Relaxed surfaces of CsScO2 (P63/mmc)

Miller indices refer to the conventional cell with roughly a = 3.3 Å, c = 13.4 Å. A slab's termination, or an adsorbate's site, needn't be the most stable one. Unless it was free, the lattice is the bulk crystal's, which may come from another functional.

A (0001) slab (4 Cs, 8 O and 4 Sc atoms), relaxed in r2SCAN+rVV10:
16
Lattice="3.322 0 0 0 5.7539 0 0 0 29.7131" pbc="T T F"
Cs 1.661 4.912 8.473
O 0 3.871 10.441
O 1.661 0.905 10.519
Sc 1.661 2.828 11.458
Sc 0 0.001 11.574
O 0 1.926 12.541
O 1.661 4.762 12.585
Cs 0 3.812 14.793
Cs 1.661 0.935 14.92
O 0 1.885 17.128
O 1.661 4.803 17.172
Sc 1.661 2.878 18.139
Sc 0 5.705 18.255
O 0 3.782 19.194
O 1.661 0.994 19.272
Cs 0 2.035 21.24

A (0001) slab (8 Cs, 16 O and 8 Sc atoms), relaxed in r2SCAN+rVV10 with the first 18 atoms held:
32
Lattice="3.322 0 0 0 5.7539 0 0 0 43.0461" pbc="T T F"
Cs 1.661 0.959 14.857
Cs 0 3.836 14.857
O 0 1.918 17.144
O 1.661 4.795 17.144
Sc 0 0 18.19
Sc 1.661 2.877 18.19
O 1.661 0.959 19.235
O 0 3.836 19.235
Cs 0 1.918 21.523
Cs 1.661 4.795 21.523
O 1.661 0.959 23.811
O 0 3.836 23.811
Sc 0 0 24.856
Sc 1.661 2.877 24.856
O 0 1.918 25.902
O 1.661 4.795 25.902
Cs 1.661 0.959 28.19
Cs 0 3.836 28.19
Cs 1.661 4.929 8.475
O 0 3.889 10.446
O 1.661 0.918 10.524
Sc 1.661 2.85 11.468
Sc 0 0.013 11.573
O 0 1.942 12.546
O 1.661 4.776 12.59
O 0 1.899 30.456
O 1.661 4.819 30.5
Sc 1.661 2.89 31.473
Sc 0 5.726 31.578
O 0 3.795 32.522
O 1.661 1.012 32.6
Cs 0 2.052 34.571
